Relaxed structures: CdS0.125Se0.8125Te0.0625/Cd0.625Mg0.375Se on Zn0.125Cd0.875Se(001)

Each layer is strained to the substrate's lattice, and an alloy is one quasirandom cell.

Bulk CdS0.125Se0.8125Te0.0625, strained in its (001) plane (16 Cd, 2 S, 13 Se and 1 Te atoms), relaxed in r2SCAN+rVV10:
32
Lattice="8.5659 0 0 0 8.5659 0 0 0 12.3707" pbc="T T T"
Cd 4.221 0.001 0.845
Cd 4.279 4.281 0.787
Cd 0.002 4.376 0.866
Cd 0.062 8.479 0.921
S 2.156 0.002 2.37
Se 6.409 0.003 2.36
Se 2.158 4.28 2.377
Se 6.407 4.279 2.37
Cd 2.145 6.485 3.836
Cd 2.082 2.081 3.871
Cd 6.487 2.137 3.926
Cd 6.421 6.427 3.893
S 0.016 2.132 5.392
Se 4.27 2.133 5.381
Se 0.016 6.431 5.405
Se 4.267 6.432 5.393
Cd 0 0.062 6.894
Cd 0.006 4.219 6.881
Cd 4.278 4.286 6.915
Cd 4.284 8.562 6.929
Se 2.138 4.3 8.453
Se 6.427 4.299 8.454
Se 2.138 8.549 8.456
Se 6.428 8.549 8.457
Cd 2.233 2.143 9.961
Cd 6.332 2.137 9.974
Cd 2.139 6.424 10.042
Cd 6.425 6.429 10.054
Te 0.007 2.128 11.615
Se 4.275 2.125 11.625
Se 0.007 6.443 11.61
Se 4.275 6.44 11.618

A superlattice of the two layers (41 Cd, 7 Mg, 4 S, 43 Se and 1 Te atoms), relaxed in r2SCAN:
96
Lattice="8.5659 0 0 0 8.5659 0 0 0 36.6414" pbc="T T T"
Cd 0.064 0.007 0.84
Cd 0.006 4.279 0.796
Cd 4.271 4.265 0.839
Cd 4.212 0.022 0.9
Se 6.442 0.026 2.341
S 2.116 0.024 2.366
Se 2.121 4.257 2.374
Se 6.439 4.255 2.353
Cd 2.115 6.482 3.805
Cd 2.07 2.079 3.896
Cd 6.486 2.134 3.943
Cd 6.446 6.427 3.85
Se 4.269 6.429 5.339
S 0.008 2.131 5.418
Se 4.266 2.132 5.391
Se 0.011 6.429 5.407
Cd 8.563 0.051 6.908
Cd 0.003 4.224 6.894
Cd 4.276 4.305 6.903
Cd 4.282 8.538 6.915
Se 2.143 4.304 8.459
Se 6.419 4.304 8.459
Se 2.143 8.541 8.459
Se 6.419 8.543 8.459
Cd 2.226 2.14 9.965
Cd 6.334 2.136 9.974
Cd 2.135 6.422 10.057
Cd 6.428 6.429 10.065
Te 0.003 2.122 11.63
Se 4.275 2.122 11.625
Se 0.004 6.449 11.629
Se 4.276 6.441 11.624
Cd 4.226 0.002 13.221
Cd 4.282 4.278 13.155
Cd 8.562 4.375 13.249
Cd 0.058 8.48 13.327
Se 2.164 4.287 14.749
Se 6.398 4.286 14.754
S 2.17 8.56 14.76
Se 6.397 8.56 14.763
Cd 2.1 2.087 16.24
Cd 2.18 6.477 16.233
Cd 6.469 2.141 16.312
Cd 6.384 6.421 16.305
S 0.023 2.13 17.74
Se 4.262 2.181 17.791
Se 0.021 6.434 17.764
Se 4.258 6.385 17.859
Cd 0.012 0.065 19.246
Cd 0.029 4.217 19.227
Cd 4.275 0.024 19.319
Mg 4.265 4.26 19.285
Se 6.391 4.264 20.717
Se 2.121 0.017 20.845
Se 6.449 0.015 20.813
Se 2.184 4.267 20.774
Cd 6.416 2.172 22.337
Cd 2.146 6.403 22.344
Cd 6.426 6.391 22.296
Cd 2.156 2.166 22.384
Se 4.304 2.148 23.933
Se 8.551 2.202 23.895
Se 4.304 6.42 23.895
Se 8.551 6.365 23.873
Mg 4.314 4.295 25.339
Mg 4.311 8.556 25.322
Mg 8.539 4.29 25.372
Cd 8.534 8.561 25.362
Se 2.153 4.287 26.72
Se 6.418 4.288 26.826
Se 2.207 8.563 26.785
Se 6.353 8.564 26.884
Cd 2.17 2.165 28.307
Mg 6.409 2.16 28.281
Cd 2.171 6.403 28.314
Mg 6.408 6.409 28.287
Se 8.513 2.152 29.749
Se 8.513 6.417 29.749
Se 4.35 2.212 29.816
Se 4.35 6.356 29.82
Cd 4.305 0.002 31.279
Cd 8.552 0 31.291
Mg 4.302 4.283 31.329
Cd 8.535 4.287 31.324
Se 2.187 4.29 32.779
Se 2.148 8.562 32.809
Se 6.367 4.289 32.853
Se 6.425 8.563 32.861
Cd 2.149 2.154 34.337
Cd 6.415 2.14 34.403
Cd 2.159 6.415 34.359
Cd 6.404 6.429 34.421
Se 0.022 2.133 35.903
Se 4.259 2.126 35.934
Se 0.02 6.436 35.919
Se 4.259 6.442 35.974
